Relaxed point defects in InAsSe (Pnma)

Each is one defect in a periodic cell, named by the atoms that it adds and removes. Nearby atoms may have rearranged, and its site needn't be the most stable one. Unless it was free, the lattice is the bulk crystal's, which may come from another functional.

One interstitial H atom (As16HIn16Se16, charge +1), relaxed in r2SCAN+rVV10:
49
Lattice="7.499 -7.7895 0 7.499 7.7895 0 0 0 11.0011" pbc="T T T"
As 3.807 -2.912 0.81
As 11.311 -2.934 0.81
As 3.82 0.97 0.8
As 11.293 0.973 0.834
In 8.713 -2.917 0.937
In 1.224 0.98 0.86
In 8.69 0.982 0.939
In 8.707 4.883 0.931
Se 7.154 -4.881 1.702
Se 7.118 -0.977 1.678
Se 7.119 2.944 1.679
Se 7.148 6.849 1.702
Se 10.833 -1.071 3.764
Se 3.388 -0.973 3.81
Se 3.39 2.898 3.813
Se 10.838 2.997 3.762
H 8.37 -6.807 3.935
In 12.269 0.963 4.383
In 4.994 0.963 4.542
In 4.983 -2.911 4.565
As 7.595 0.975 4.643
In 4.984 4.843 4.561
As 7.589 -2.894 4.666
As 7.589 4.847 4.662
As 7.313 -6.812 5.034
As 7.476 -0.95 6.338
As 7.477 2.892 6.336
In 10.122 -4.864 6.44
In 2.622 -0.977 6.437
In 10.077 2.923 6.446
As 7.509 -4.725 6.463
In 10.076 -0.979 6.452
As 7.508 6.674 6.456
Se 11.702 0.974 7.085
Se 4.171 -2.934 7.191
Se 11.674 -2.906 7.19
Se 4.176 0.975 7.185
Se 7.851 -6.82 9.273
Se 7.881 -2.938 9.3
Se 7.893 0.97 9.306
Se 7.867 4.877 9.299
In 6.306 -0.975 10.043
In 6.302 2.915 10.046
In 6.295 -4.869 10.089
As 3.704 -0.972 10.127
In 13.788 -0.973 10.088
As 3.702 2.923 10.128
As 11.191 -0.963 10.159
As 11.194 2.916 10.158

One interstitial H atom (As16HIn16Se16, charge -1), loosely relaxed in r2SCAN+rVV10:
49
Lattice="7.499 -7.7895 0 7.499 7.7895 0 0 0 11.0011" pbc="T T T"
As 11.212 -2.901 0.812
As 11.172 0.947 0.834
As 3.801 1.005 0.846
As 3.79 -2.956 0.854
In 8.589 -2.901 1.01
In 1.192 0.98 0.955
In 8.56 0.989 1.011
In 8.684 4.892 0.959
Se 7.049 -4.903 1.736
Se 7.033 2.997 1.724
Se 6.957 -0.955 1.77
Se 7.202 6.838 1.814
Se 3.461 -0.977 3.853
Se 10.979 -0.98 3.86
Se 3.463 2.923 3.865
Se 10.976 2.916 3.853
In 5.052 -2.918 4.593
In 5.047 0.971 4.588
In 12.561 0.973 4.603
In 5.059 4.86 4.606
As 7.66 -6.821 4.701
As 7.655 -2.927 4.703
As 7.65 0.983 4.698
As 7.658 4.866 4.713
As 7.537 -4.866 6.393
As 7.543 -0.972 6.369
As 7.543 2.915 6.387
As 7.538 6.813 6.394
In 10.136 -4.859 6.506
In 2.636 -0.966 6.488
In 10.148 -0.964 6.49
In 10.142 2.925 6.492
Se 4.223 -2.91 7.223
Se 11.731 -2.909 7.235
Se 4.228 0.98 7.222
Se 11.735 0.985 7.227
Se 8.004 4.824 9.338
Se 7.971 -6.808 9.356
Se 7.748 -2.976 9.351
Se 7.749 0.991 9.357
In 13.664 -1.008 9.999
In 6.257 -4.988 10.09
In 6.236 -0.99 10.109
In 6.269 3.023 10.061
As 3.645 -0.973 10.205
As 10.74 -0.977 10.218
As 3.662 2.947 10.153
As 11.147 2.898 10.171
H 9.256 -1.01 10.692

One interstitial H atom (As16HIn16Se16, atomic moments summing to 0.6 μB), loosely relaxed in r2SCAN+rVV10:
49
Lattice="7.499 -7.7895 0 7.499 7.7895 0 0 0 11.0011" pbc="T T T"
As 3.677 -2.874 0.925
As 3.686 0.943 0.894
As 11.285 -3.081 1.036
In 8.684 -2.938 0.982
In 1.052 0.851 0.966
In 8.663 0.988 1.007
In 8.537 4.986 0.984
As 11.263 1.137 1.084
Se 7.072 2.924 1.745
Se 7.109 -4.871 1.76
Se 7.124 -0.985 1.778
Se 7.006 6.824 1.904
Se 3.413 -0.975 3.896
Se 10.879 -0.979 3.879
Se 3.368 2.903 3.912
Se 10.852 2.939 3.909
In 4.984 -2.933 4.621
In 4.984 0.98 4.625
In 12.436 0.989 4.626
In 4.947 4.857 4.63
As 7.541 -6.745 4.674
As 7.582 -2.921 4.722
As 7.579 0.981 4.728
As 7.55 4.808 4.675
As 7.556 6.819 6.25
As 7.439 -4.852 6.417
As 7.447 -0.978 6.393
As 7.441 2.901 6.421
In 10.037 -4.891 6.543
In 2.658 -0.966 6.539
In 10.039 -0.965 6.481
In 10.035 2.964 6.556
Se 4.198 -2.936 7.274
Se 11.618 -2.901 7.278
Se 4.194 1.009 7.279
Se 11.618 0.976 7.27
In 13.681 -0.997 8.75
Se 7.87 -6.785 9.344
Se 7.838 -2.923 9.391
Se 7.859 0.938 9.399
Se 7.9 4.813 9.35
H 10.377 -0.951 9.761
In 6.255 -4.891 10.147
In 6.273 2.917 10.115
As 3.649 -0.979 10.215
In 6.255 -0.985 10.177
As 3.655 2.894 10.242
As 11.14 2.948 10.29
As 11.646 -0.957 10.647

One interstitial Na atom (As16In16NaSe16, charge +1), relaxed in r2SCAN+rVV10:
49
Lattice="7.499 -7.7895 0 7.499 7.7895 0 0 0 11.0011" pbc="T T T"
As 11.184 -2.924 0.57
As 3.892 -2.923 0.815
In 8.615 -2.919 0.802
As 3.874 0.983 0.845
As 11.386 0.96 0.846
In 8.811 4.873 0.823
In 8.799 0.876 0.867
In 1.288 1.077 0.873
Se 7.115 -4.872 1.63
Se 7.124 -0.957 1.634
Se 7.278 2.887 1.59
Se 7.265 6.855 1.586
Na 5.571 4.866 2.502
Se 3.343 -0.964 3.807
Se 10.837 2.899 3.807
Se 10.938 -1.105 3.944
Se 3.463 3.04 3.932
In 4.924 -2.928 4.524
In 4.937 0.982 4.546
In 12.424 0.951 4.547
As 7.528 -6.834 4.629
As 7.529 -2.921 4.618
As 7.537 0.985 4.63
As 7.464 4.868 4.835
In 4.897 4.873 5.273
As 7.358 -4.88 6.28
As 7.352 -0.975 6.282
In 2.576 -0.967 6.443
As 7.468 2.83 6.41
In 10.067 2.922 6.441
As 7.472 6.896 6.412
In 9.934 -4.959 6.49
In 9.927 -0.889 6.507
Se 4.135 -2.919 7.183
Se 4.148 0.993 7.189
Se 11.634 0.963 7.193
Se 11.259 -2.925 7.578
Se 7.81 -2.922 9.193
Se 7.928 4.86 9.228
Se 7.961 -6.79 9.259
Se 7.954 0.935 9.262
In 6.298 -4.9 9.969
In 13.876 -0.959 9.979
In 6.293 -0.95 9.981
In 6.373 2.899 9.99
As 11.264 -0.878 10.058
As 3.76 2.825 10.053
As 3.709 -0.949 10.166
As 11.215 2.904 10.168

One interstitial Na atom (As16In16NaSe16, charge -1), loosely relaxed in r2SCAN+rVV10:
49
Lattice="7.499 -7.7895 0 7.499 7.7895 0 0 0 11.0011" pbc="T T T"
As 11.008 -3.011 0.606
As 11.024 1.044 0.621
As 3.73 -2.967 0.758
As 3.749 0.995 0.759
In 8.451 -2.953 0.916
In 1.143 1.002 0.857
In 8.459 1.02 0.928
In 8.625 4.849 0.856
Se 6.928 -4.951 1.649
Na 12.651 -1.01 1.579
Se 6.953 -0.966 1.702
Se 6.914 3.016 1.656
Se 7.724 6.823 2.218
Se 3.608 -0.976 3.785
Se 3.523 2.906 3.825
Se 11.032 2.922 3.81
Se 10.971 -0.991 3.915
In 5.151 -2.939 4.545
In 12.539 0.945 4.638
In 5.15 0.983 4.553
As 7.649 -6.765 4.709
As 7.756 -2.922 4.7
As 7.755 0.976 4.7
As 7.657 4.817 4.701
In 5.046 4.871 4.655
As 7.582 -0.977 6.346
As 7.641 6.81 6.34
As 7.554 -4.845 6.403
In 2.756 -0.97 6.41
As 7.57 2.889 6.401
In 10.165 2.962 6.448
In 10.152 -4.915 6.453
In 10.108 -0.974 7.105
Se 11.792 -2.999 7.24
Se 4.32 -2.923 7.164
Se 4.324 0.984 7.176
Se 11.799 1.048 7.232
In 13.333 -0.986 8.917
Se 7.876 -6.845 9.337
Se 7.688 -2.949 9.306
Se 7.693 0.995 9.314
Se 7.881 4.882 9.325
In 6.18 -4.989 9.948
In 6.149 -0.974 10.031
As 3.586 2.859 10.019
In 6.182 3.034 9.953
As 11.077 2.973 10.02
As 3.563 -0.981 10.125
As 10.438 -0.963 10.122

One interstitial Na atom (As16In16NaSe16, atomic moments summing to 0.6 μB), relaxed in r2SCAN+rVV10:
49
Lattice="7.499 -7.7895 0 7.499 7.7895 0 0 0 11.0011" pbc="T T T"
As 11.101 -2.994 0.677
As 11.099 1.043 0.678
As 3.756 -2.96 0.76
As 3.766 1.011 0.751
In 8.523 -2.945 0.888
In 1.163 0.996 0.882
In 8.518 1.007 0.887
In 8.654 4.856 0.881
Se 6.982 -4.916 1.649
Se 7.013 -0.969 1.68
Na 12.757 -0.98 1.669
Se 6.977 2.983 1.653
Se 7.828 6.821 2.292
Se 3.558 -0.984 3.799
Se 3.43 2.887 3.847
Se 10.932 2.931 3.84
Se 10.921 -0.987 3.931
In 5.084 -2.951 4.553
In 5.084 0.981 4.556
As 7.578 -6.746 4.717
As 7.679 -2.947 4.701
As 7.683 0.985 4.701
In 12.475 0.999 4.666
In 4.982 4.819 4.668
As 7.588 4.791 4.706
As 7.497 -0.985 6.341
As 7.575 6.807 6.308
As 7.479 -4.841 6.429
In 2.704 -0.974 6.421
As 7.499 2.873 6.423
In 10.077 -4.941 6.477
In 10.088 2.99 6.476
In 10.075 -0.979 6.663
Se 4.266 -2.928 7.187
Se 4.267 0.985 7.194
Se 11.67 -2.964 7.253
Se 11.667 1.013 7.252
In 13.494 -0.982 8.823
Se 7.844 -6.862 9.338
Se 7.753 -2.925 9.283
Se 7.74 0.975 9.282
Se 7.844 4.897 9.333
In 6.219 -4.937 9.984
In 6.177 -0.978 10.034
As 3.614 2.89 10.028
In 6.214 2.985 9.999
As 11.112 2.956 10.034
As 3.592 -0.975 10.126
As 11.012 -0.969 10.056

One interstitial Li atom (As16In16LiSe16, charge +1), relaxed in r2SCAN+rVV10:
49
Lattice="7.499 -7.7895 0 7.499 7.7895 0 0 0 11.0011" pbc="T T T"
In 8.545 -2.961 0.785
As 3.676 -2.932 0.796
As 11.147 -2.925 0.764
As 3.673 0.978 0.789
In 8.545 1.022 0.77
As 11.149 0.969 0.764
In 1.072 0.978 0.888
In 8.572 4.875 0.898
Se 6.978 -4.863 1.633
Se 7.009 -0.964 1.607
Se 6.978 2.928 1.628
Se 7 6.826 1.656
Li 8.824 -0.934 3.43
Se 3.514 -0.984 3.796
Se 11.255 -0.979 3.769
Se 3.522 2.921 3.808
Se 11.032 2.901 3.8
In 5.082 -2.917 4.544
As 7.785 -6.812 4.634
In 5.07 0.956 4.554
In 12.697 1.058 4.57
In 5.193 4.765 4.559
As 7.782 4.872 4.63
As 7.679 -2.986 4.657
As 7.667 1.046 4.668
As 7.644 -4.896 6.343
As 7.67 -0.979 6.3
As 7.647 2.951 6.344
As 7.613 6.811 6.3
In 10.291 -0.977 6.416
In 10.246 2.914 6.439
In 10.242 -4.855 6.458
In 2.707 -0.976 6.456
Se 4.311 -2.909 7.175
Se 11.849 -2.921 7.173
Se 4.304 0.968 7.183
Se 11.837 0.983 7.177
Se 7.707 -2.939 9.213
Se 7.701 0.98 9.206
Se 7.743 -6.824 9.264
Se 7.748 4.867 9.269
In 6.124 -0.98 9.904
In 6.14 -4.897 10.01
In 13.664 -0.978 10.034
In 6.138 2.946 10.004
As 3.538 -0.975 10.133
As 11.057 -0.974 10.091
As 3.541 2.912 10.097
As 11.042 2.937 10.102

One interstitial Li atom (As16In16LiSe16, charge -1), loosely relaxed in r2SCAN+rVV10:
49
Lattice="7.499 -7.7895 0 7.499 7.7895 0 0 0 11.0011" pbc="T T T"
As 11.255 1.041 0.73
As 11.226 -3.02 0.756
As 3.957 -2.944 0.795
As 3.96 0.999 0.8
In 8.652 -2.911 0.943
In 8.675 0.995 0.934
In 1.362 1.064 0.905
In 8.859 4.843 0.88
Se 7.137 -4.917 1.657
Se 7.1 -0.948 1.652
Se 7.174 3.011 1.669
Se 7.461 6.839 1.702
Li 12.524 -0.998 1.842
Se 10.842 -0.986 3.654
Se 3.341 -0.984 3.784
Se 3.283 2.901 3.845
Se 10.764 2.923 3.834
In 4.912 -2.947 4.54
In 4.917 0.976 4.555
As 7.381 -6.825 4.708
As 7.516 -2.92 4.677
In 12.249 0.924 4.679
As 7.517 0.952 4.689
As 7.389 4.836 4.701
In 4.755 4.906 4.701
As 7.293 -0.995 6.326
As 7.337 -4.856 6.357
In 2.497 -0.983 6.394
As 7.341 2.878 6.361
As 7.382 6.794 6.368
In 9.939 -4.889 6.492
In 9.947 2.935 6.479
Se 4.077 -2.916 7.164
Se 11.485 -2.916 7.248
Se 4.066 0.962 7.171
Se 11.507 0.968 7.234
In 9.63 -0.957 7.723
Se 8.278 -6.659 9.278
Se 7.884 -2.929 9.31
Se 7.902 0.989 9.304
Se 8.258 4.73 9.256
In 14.021 -0.949 9.414
In 6.382 -4.987 9.958
In 6.318 -0.963 9.981
In 6.381 3.04 9.999
As 11.26 -0.992 10.101
As 3.762 2.896 10.067
As 11.276 2.952 10.061
As 3.746 -0.963 10.162

One interstitial Li atom (As16In16LiSe16, atomic moments summing to 0.5 μB), relaxed in r2SCAN+rVV10:
49
Lattice="7.499 -7.7895 0 7.499 7.7895 0 0 0 11.0011" pbc="T T T"
As 11.233 -2.938 0.718
As 3.873 -2.911 0.811
As 3.895 0.956 0.822
In 8.763 4.892 0.807
In 8.739 0.943 0.941
As 11.345 0.978 0.873
In 1.284 1.072 0.906
In 8.642 -2.871 0.997
Se 7.133 2.96 1.545
Se 7.163 6.849 1.562
Se 7.088 -4.867 1.681
Se 7.037 -0.897 1.659
Li 5.709 4.911 2.378
Se 3.346 -0.964 3.807
Se 10.836 2.906 3.808
Se 10.922 -1.071 3.903
Se 3.44 2.999 3.895
In 4.925 -2.926 4.52
In 4.945 0.973 4.543
In 12.429 0.963 4.549
As 7.535 -6.831 4.622
As 7.527 -2.926 4.607
As 7.545 0.971 4.642
As 7.49 4.856 4.742
In 4.903 4.866 5.079
As 7.38 -4.876 6.283
As 7.373 -0.997 6.288
In 2.556 -0.966 6.449
As 7.447 2.855 6.38
As 7.447 6.866 6.374
In 9.963 -4.936 6.502
In 9.953 -0.909 6.524
In 10.051 2.921 6.45
Se 4.134 -2.92 7.174
Se 4.15 0.986 7.193
Se 11.634 0.97 7.193
Se 11.384 -2.92 7.476
Se 7.954 4.839 9.212
Se 7.963 -6.812 9.285
Se 7.924 -2.969 9.325
Se 8.052 0.882 9.29
In 13.82 -0.987 9.899
In 6.338 2.838 9.862
In 6.327 -4.904 10.029
In 6.346 -0.988 9.98
As 3.742 -0.959 10.141
As 3.701 2.891 10.123
As 11.19 -0.909 10.153
As 11.223 2.902 10.178

One interstitial Cl atom (As16ClIn16Se16, charge -1), relaxed in r2SCAN+rVV10:
49
Lattice="7.499 -7.7895 0 7.499 7.7895 0 0 0 11.0011" pbc="T T T"
As 10.869 -2.955 0.69
As 3.496 -2.887 0.69
As 3.489 0.969 0.669
As 10.869 1.002 0.718
In 8.244 -2.742 0.838
In 8.408 -6.74 0.897
In 8.252 0.831 0.863
In 8.413 4.854 0.937
Se 6.317 -0.93 1.216
Se 6.817 -4.798 1.66
Se 6.818 2.911 1.654
Se 6.912 6.857 1.728
Cl 8.974 -1.016 2.78
Se 3.736 -1.001 3.826
Se 11.687 -0.992 3.912
Se 3.741 2.935 3.894
Se 11.231 2.855 3.898
In 5.311 -2.956 4.578
In 5.317 0.953 4.568
As 8.036 -6.759 4.7
As 7.92 -3.015 4.74
As 7.925 1.047 4.743
In 12.969 1.072 4.713
In 5.477 4.728 4.685
As 8.042 4.809 4.691
As 7.884 -0.993 6.335
In 10.496 -0.997 6.322
As 7.8 6.803 6.304
In 2.873 -0.987 6.425
As 7.816 -4.908 6.469
As 7.796 2.938 6.461
In 10.381 2.864 6.528
In 2.903 2.953 6.536
Se 4.438 -2.924 7.191
Se 4.453 0.945 7.186
Se 12.022 -2.923 7.255
Se 11.991 0.958 7.267
Se 7.513 -2.92 9.153
Se 7.551 0.993 9.162
Se 7.534 -6.811 9.318
Se 7.573 4.901 9.341
In 5.827 -0.948 9.61
In 5.972 -4.844 10.042
As 3.221 -0.965 10.002
As 3.395 2.93 10.008
In 6.005 2.926 10.022
As 10.867 2.932 10.048
As 10.885 -0.965 10.062
In 13.484 -0.963 10.152

One interstitial Cl atom (As16ClIn16Se16, charge +1), relaxed in r2SCAN+rVV10:
49
Lattice="7.499 -7.7895 0 7.499 7.7895 0 0 0 11.0011" pbc="T T T"
As 10.481 -2.922 0.102
As 4.033 0.964 0.728
As 11.535 0.976 0.718
As 4.015 -2.918 0.838
In 8.947 0.978 0.849
In 1.445 0.987 0.868
In 8.907 4.884 0.878
Cl 4.971 4.894 1.529
Se 7.266 -4.957 1.73
Se 7.26 -0.854 1.729
Se 7.419 2.884 1.681
Se 7.403 6.877 1.683
In 8.793 -2.906 2.345
Se 3.222 -0.971 3.749
Se 10.751 2.873 3.727
Se 10.682 -0.991 3.779
Se 3.181 2.913 3.789
In 4.867 4.858 4.367
In 4.771 -2.933 4.46
In 4.858 0.935 4.452
In 12.354 0.98 4.51
As 7.46 0.997 4.648
As 7.453 -6.849 4.686
As 7.463 4.878 4.658
As 7.367 -2.932 4.783
As 7.321 2.933 6.331
As 7.363 -4.916 6.39
In 9.976 -4.86 6.439
In 2.439 -0.971 6.422
In 9.95 -0.987 6.416
As 7.346 -0.932 6.358
In 9.917 2.929 6.377
As 7.328 6.786 6.361
Se 4.034 -2.934 7.097
Se 11.561 -2.907 7.094
Se 4.076 0.966 7.101
Se 11.513 0.99 7.118
Se 7.987 -6.848 9.285
Se 8.363 -2.923 9.342
Se 7.986 1.005 9.275
Se 7.978 4.865 9.309
As 11.292 -0.774 9.88
As 3.796 2.728 9.887
In 6.636 -4.757 10.113
In 6.635 -1.079 10.111
As 3.996 -1.04 10.121
In 13.906 -0.997 10.142
As 11.499 3.002 10.12
In 6.411 2.945 10.158

One interstitial Cl atom (As16ClIn16Se16, atomic moments summing to 0.6 μB), relaxed in r2SCAN+rVV10:
49
Lattice="7.499 -7.7895 0 7.499 7.7895 0 0 0 11.0011" pbc="T T T"
As 10.465 -2.93 0.035
As 4.03 0.967 0.703
As 11.525 0.976 0.73
As 4.018 -2.913 0.839
In 8.932 0.94 0.887
In 1.438 1.022 0.89
In 8.913 4.881 0.887
Cl 4.939 4.878 1.514
Se 7.23 -4.944 1.714
Se 7.204 -0.866 1.708
Se 7.423 2.883 1.686
Se 7.414 6.876 1.695
In 8.849 -2.896 2.332
Se 3.233 -0.978 3.743
Se 10.754 2.891 3.724
Se 10.717 -0.942 3.798
Se 3.208 2.872 3.81
In 4.847 4.86 4.35
In 4.786 -2.932 4.485
In 4.869 0.927 4.479
In 12.373 0.998 4.523
As 7.444 4.873 4.646
As 7.47 -6.827 4.679
As 7.464 0.975 4.658
As 7.383 -2.929 4.797
As 7.313 2.93 6.323
As 7.314 6.789 6.341
As 7.378 -4.922 6.403
In 2.419 -0.973 6.396
In 9.969 -0.977 6.429
As 7.361 -0.935 6.387
In 9.908 2.934 6.36
In 9.993 -4.871 6.453
Se 4.001 -2.928 7.113
Se 11.58 -2.909 7.092
Se 4.067 0.93 7.115
Se 11.514 1.021 7.121
Se 7.994 -6.847 9.297
Se 8.304 -2.923 9.283
Se 8.012 1.003 9.29
Se 7.982 4.876 9.319
As 3.838 2.696 9.846
As 11.317 -0.748 9.868
In 6.616 -4.765 10.111
In 6.618 -1.068 10.097
As 3.975 -1.047 10.115
As 11.476 2.988 10.136
In 13.907 -0.989 10.166
In 6.426 2.941 10.16

One interstitial S atom (As16In16SSe16, charge -2), loosely relaxed in r2SCAN+rVV10:
49
Lattice="7.499 -7.7895 0 7.499 7.7895 0 0 0 11.0011" pbc="T T T"
As 10.682 -2.938 0.189
As 4.003 1.009 0.695
As 11.492 0.935 0.759
As 4.018 -2.903 0.876
In 8.908 0.83 0.934
In 1.418 1.125 0.925
In 8.929 4.887 0.989
S 5.066 4.841 1.417
Se 7.161 -4.895 1.702
Se 7.123 -0.917 1.688
Se 7.508 2.834 1.788
Se 7.476 6.922 1.787
In 8.908 -2.892 2.387
Se 3.243 -0.99 3.777
Se 10.738 -0.893 3.846
Se 10.773 2.908 3.765
Se 3.213 2.812 3.865
In 4.878 4.845 3.993
In 4.885 0.914 4.547
In 4.789 -2.928 4.606
In 12.4 0.999 4.585
As 7.497 -6.802 4.713
As 7.476 0.948 4.69
As 7.429 4.863 4.663
As 7.388 -2.931 4.874
As 7.274 2.925 6.332
As 7.262 6.777 6.344
In 2.363 -0.957 6.392
In 9.866 2.926 6.365
As 7.421 -4.937 6.478
In 10.045 -4.841 6.521
In 10.02 -1.001 6.485
As 7.398 -0.928 6.465
Se 11.648 -2.906 7.09
Se 3.906 -2.92 7.193
Se 4.045 0.884 7.168
Se 11.499 1.066 7.168
Se 8.014 -2.927 9.128
Se 7.936 -6.856 9.351
Se 7.96 1.029 9.362
Se 7.986 4.88 9.424
As 3.852 2.722 9.816
As 11.325 -0.786 9.886
In 6.509 -4.78 10.1
In 6.524 -1.052 10.074
As 3.89 -1.025 10.152
As 11.381 2.954 10.193
In 13.882 -1.023 10.31
In 6.396 2.989 10.321

One interstitial S atom (As16In16SSe16), loosely relaxed in r2SCAN+rVV10:
49
Lattice="7.499 -7.7895 0 7.499 7.7895 0 0 0 11.0011" pbc="T T T"
As 11.178 -2.915 0.369
As 11.611 0.928 0.783
As 4.116 1.012 0.794
As 4.097 -2.922 0.864
In 9.031 0.898 0.91
In 1.536 1.081 0.945
In 9.005 4.882 1.002
In 8.643 -2.899 1.091
Se 7.232 -4.943 1.705
Se 7.227 -0.857 1.696
Se 7.543 2.836 1.721
Se 7.539 6.929 1.729
S 5.27 4.922 1.795
Se 3.199 -1.004 3.827
Se 10.732 2.895 3.802
Se 10.542 -0.943 3.87
Se 3.055 2.851 3.86
In 4.699 4.855 4.361
In 4.778 -2.939 4.598
In 12.242 0.909 4.603
In 4.752 0.983 4.551
As 7.368 -2.933 4.747
As 7.352 0.975 4.731
As 7.342 -6.843 4.759
As 7.314 4.869 4.766
As 7.239 -4.885 6.424
As 7.221 -0.976 6.406
As 7.233 2.917 6.411
In 9.831 2.93 6.401
As 7.241 6.794 6.44
In 9.854 -4.876 6.484
In 2.351 -0.979 6.457
In 9.825 -0.99 6.489
Se 3.92 -2.939 7.205
Se 11.426 -2.92 7.171
Se 3.965 0.956 7.191
Se 11.392 0.989 7.215
Se 8.13 -6.815 9.331
Se 8.104 0.978 9.309
Se 8.086 -2.919 9.362
Se 8.137 4.866 9.386
As 11.483 -0.823 9.928
As 3.972 2.775 9.942
In 6.506 -4.897 10.012
In 6.497 -0.941 10.003
As 3.907 -0.981 10.184
In 6.577 2.941 10.189
As 11.414 2.945 10.178
In 6.59 6.807 10.183

One interstitial S atom (As16In16SSe16, charge -1, atomic moments summing to 0.6 μB), loosely relaxed in r2SCAN+rVV10:
49
Lattice="7.499 -7.7895 0 7.499 7.7895 0 0 0 11.0011" pbc="T T T"
As 10.716 -2.928 0.275
As 4.001 0.997 0.722
As 11.495 0.947 0.752
As 4.014 -2.912 0.865
In 8.912 0.872 0.9
In 1.417 1.09 0.911
In 8.922 4.881 0.973
S 5.101 4.87 1.454
Se 7.172 -4.914 1.716
Se 7.152 -0.899 1.704
Se 7.492 2.839 1.784
Se 7.474 6.915 1.786
In 8.814 -2.899 2.335
Se 3.247 -0.99 3.791
Se 10.695 -0.926 3.823
Se 3.182 2.848 3.844
Se 10.79 2.9 3.765
In 4.892 4.852 4.041
In 4.87 0.934 4.522
In 4.799 -2.928 4.579
In 12.381 0.977 4.564
As 7.478 -6.831 4.719
As 7.468 0.974 4.682
As 7.451 4.871 4.682
As 7.394 -2.934 4.855
As 7.298 2.931 6.345
In 2.403 -0.965 6.428
As 7.384 -0.925 6.431
In 9.892 2.919 6.379
As 7.298 6.776 6.372
As 7.402 -4.934 6.46
In 10.026 -4.838 6.504
In 9.999 -1.01 6.465
Se 11.625 -2.907 7.089
Se 3.963 -2.933 7.177
Se 4.064 0.921 7.156
Se 11.508 1.025 7.156
Se 8.07 -2.925 9.181
Se 7.937 1.03 9.344
Se 7.927 -6.863 9.352
Se 7.966 4.87 9.416
As 11.297 -0.803 9.904
As 3.804 2.75 9.869
In 6.525 -4.768 10.09
In 6.531 -1.062 10.068
As 3.901 -1.021 10.152
As 11.398 2.966 10.174
In 13.873 -1.029 10.305
In 6.378 2.983 10.315
